Relaxed structures: P-31c Ti6O(0001) on Fm-3m Cu(111)

3 cells of Ti6O(0001) on 13 of Cu(111), with [10-10] along [3-41]; the film is strained by +3.1% and +3.1% in the plane and −1.2% along its normal. The learned potential PET-MAD placed the film on the substrate, for up to three pairs of terminations. DFT then relaxed up to 6 Å on each side of the interface, with the rest of the substrate held and the rest of the film rigid, and the same atoms of each slab alone.

The interface (78 Cu, 9 O and 54 Ti atoms), relaxed in r2SCAN+rVV10:
141
Lattice="-2.5239 8.7432 0 -6.3098 -6.5574 0 0 0 38.4" pbc="T T F"
Cu -6.309 -3.648 6.764
Cu -3.785 -3.648 6.764
Cu -7.571 -1.462 6.764
Cu -5.047 -1.462 6.764
Cu -2.523 -1.462 6.764
Cu -6.309 0.724 6.764
Cu -3.785 0.724 6.764
Cu -1.261 0.724 6.764
Cu -7.571 2.909 6.764
Cu -5.047 2.909 6.764
Cu -2.523 2.909 6.764
Cu -3.785 5.095 6.764
Cu -2.523 7.281 6.764
Cu -6.31 -5.106 8.791
Cu -5.048 -2.92 8.791
Cu -6.31 -0.734 8.791
Cu -3.786 -0.734 8.791
Cu -1.262 -0.734 8.791
Cu -7.572 1.452 8.791
Cu -5.048 1.452 8.791
Cu -2.524 1.452 8.791
Cu -6.31 3.638 8.791
Cu -3.786 3.638 8.791
Cu -1.262 3.638 8.791
Cu -5.048 5.823 8.791
Cu -2.524 5.823 8.791
Cu -5.043 -4.369 10.824
Cu -6.305 -2.184 10.824
Cu -3.781 -2.184 10.824
Cu -7.567 0.002 10.824
Cu -5.043 0.002 10.824
Cu -2.519 0.002 10.824
Cu -8.829 2.188 10.824
Cu -6.305 2.188 10.824
Cu -3.781 2.188 10.824
Cu -1.257 2.188 10.824
Cu -5.043 4.374 10.824
Cu -2.519 4.374 10.824
Cu -3.781 6.559 10.824
Cu -6.304 -3.645 12.856
Cu -3.774 -3.639 12.871
Cu -7.583 -1.451 12.854
Cu -5.042 -1.439 12.854
Cu -2.52 -1.445 12.893
Cu -6.309 0.749 12.864
Cu -3.784 0.747 12.88
Cu -1.257 0.733 12.893
Cu -7.562 2.917 12.88
Cu -5.048 2.927 12.878
Cu -2.535 2.915 12.869
Cu -3.795 5.106 12.88
Cu -2.525 7.293 12.891
Cu -6.333 -0.689 14.849
Cu -6.253 -5.103 14.928
Cu -5.018 -2.883 14.858
Cu -3.792 -0.652 14.922
Cu -5.053 1.5 14.937
Cu -3.796 3.649 14.939
Cu -1.261 3.629 14.855
Cu -6.287 3.662 14.947
Cu -2.565 5.814 14.92
Cu -1.259 -0.709 14.973
Cu -7.569 1.454 14.957
Cu -2.502 1.488 14.956
Cu -5.067 5.861 14.961
Cu -6.31 -2.154 16.784
Cu -4.877 -4.181 16.995
Cu -3.848 -1.948 16.993
Cu -7.729 -0.143 16.992
Cu -5.275 0.092 16.973
Cu -1.04 2.163 16.992
Cu -2.467 4.167 16.98
Cu -2.507 0.1 17.062
Cu -8.79 2.148 17.07
Cu -3.819 2.134 17.05
Cu -6.37 2.271 17.06
Cu -4.965 4.393 17.063
Cu -3.864 6.554 17.066
Ti -5.504 -5.145 19.227
Ti -3.356 -2.962 19.227
Ti -6.318 -2.188 19.204
Ti -1.28 -0.719 19.236
Ti -4.174 -0.023 19.216
Ti -7.167 0.779 19.233
Ti -2.175 2.164 19.221
Ti -2.979 5.151 19.223
Ti -5.063 2.913 19.25
Ti -5.091 -3.411 21.401
Ti -2.937 -1.258 21.412
Ti -5.902 -0.464 21.397
Ti -0.854 0.994 21.415
Ti -3.834 1.665 21.421
Ti -6.727 2.412 21.43
Ti -1.675 3.856 21.391
Ti -4.614 4.626 21.425
Ti -2.563 6.796 21.42
O -6.747 -3.888 22.618
O -5.487 1.201 22.628
O -4.218 6.302 22.629
Ti -5.512 -5.089 23.829
Ti -3.359 -2.912 23.829
Ti -6.33 -2.221 23.826
Ti -1.283 -0.764 23.83
Ti -4.249 0 23.83
Ti -7.143 0.734 23.832
Ti -2.098 2.201 23.826
Ti -5.062 2.873 23.833
Ti -2.982 5.105 23.834
Ti -5.045 -3.426 26.047
Ti -2.955 -1.198 26.048
Ti -5.939 -0.501 26.047
Ti -0.891 0.956 26.047
Ti -3.784 1.674 26.047
Ti -6.741 2.445 26.048
Ti -1.693 3.902 26.048
Ti -4.677 4.599 26.047
Ti -2.522 6.774 26.047
O -7.593 -0.979 27.262
O -2.546 0.478 27.262
O -6.331 4.121 27.262
Ti -5.464 -5.101 28.46
Ti -3.387 -2.952 28.464
Ti -6.342 -2.173 28.463
Ti -1.295 -0.716 28.463
Ti -4.202 -0.001 28.46
Ti -7.173 0.691 28.464
Ti -2.125 2.149 28.464
Ti -5.08 2.927 28.463
Ti -2.94 5.1 28.46
Ti -5.149 -3.432 30.659
Ti -2.901 -1.285 30.656
Ti -5.882 -0.413 30.664
Ti -0.834 1.044 30.664
Ti -3.887 1.668 30.659
Ti -6.687 2.358 30.656
Ti -1.639 3.815 30.656
Ti -4.62 4.687 30.664
Ti -2.625 6.768 30.659
O -6.747 -3.894 31.642
O -5.485 1.206 31.642
O -4.223 6.306 31.642

The strained slab of P-31c Ti6O(0001) alone (9 O and 54 Ti atoms), relaxed in r2SCAN+rVV10:
63
Lattice="-2.5239 8.7432 0 -6.3098 -6.5574 0 0 0 25.6" pbc="T T F"
Ti -5.457 -5.093 6.627
Ti -3.38 -2.899 6.628
Ti -6.306 -2.154 6.634
Ti -1.258 -0.697 6.634
Ti -4.195 0.007 6.627
Ti -7.166 0.744 6.628
Ti -2.118 2.201 6.628
Ti -5.044 2.946 6.634
Ti -2.933 5.107 6.627
Ti -5.089 -3.417 8.762
Ti -2.93 -1.251 8.762
Ti -5.885 -0.453 8.758
Ti -0.837 1.005 8.758
Ti -3.827 1.683 8.762
Ti -6.716 2.392 8.762
Ti -1.668 3.85 8.762
Ti -4.623 4.648 8.758
Ti -2.565 6.783 8.762
O -6.736 -3.888 9.987
O -5.473 1.212 9.987
O -4.212 6.313 9.987
Ti -5.5 -5.09 11.191
Ti -3.348 -2.904 11.189
Ti -6.314 -2.214 11.189
Ti -1.266 -0.757 11.189
Ti -4.238 0.01 11.191
Ti -7.134 0.739 11.189
Ti -2.086 2.196 11.189
Ti -5.052 2.886 11.189
Ti -2.976 5.11 11.191
Ti -5.033 -3.417 13.406
Ti -2.943 -1.189 13.407
Ti -5.926 -0.493 13.406
Ti -0.878 0.965 13.406
Ti -3.771 1.683 13.406
Ti -6.729 2.454 13.407
Ti -1.681 3.911 13.407
Ti -4.664 4.608 13.406
Ti -2.509 6.783 13.406
O -7.581 -0.97 14.621
O -2.533 0.487 14.621
O -6.319 4.13 14.621
Ti -5.451 -5.092 15.819
Ti -3.374 -2.943 15.822
Ti -6.33 -2.165 15.822
Ti -1.282 -0.707 15.822
Ti -4.189 0.008 15.819
Ti -7.16 0.7 15.822
Ti -2.112 2.157 15.822
Ti -5.068 2.936 15.822
Ti -2.927 5.108 15.819
Ti -5.136 -3.424 18.017
Ti -2.888 -1.276 18.015
Ti -5.869 -0.404 18.023
Ti -0.822 1.053 18.023
Ti -3.874 1.677 18.017
Ti -6.674 2.367 18.015
Ti -1.626 3.824 18.015
Ti -4.607 4.696 18.023
Ti -2.612 6.777 18.017
O -6.735 -3.885 19.001
O -5.473 1.215 19.001
O -4.211 6.315 19.001
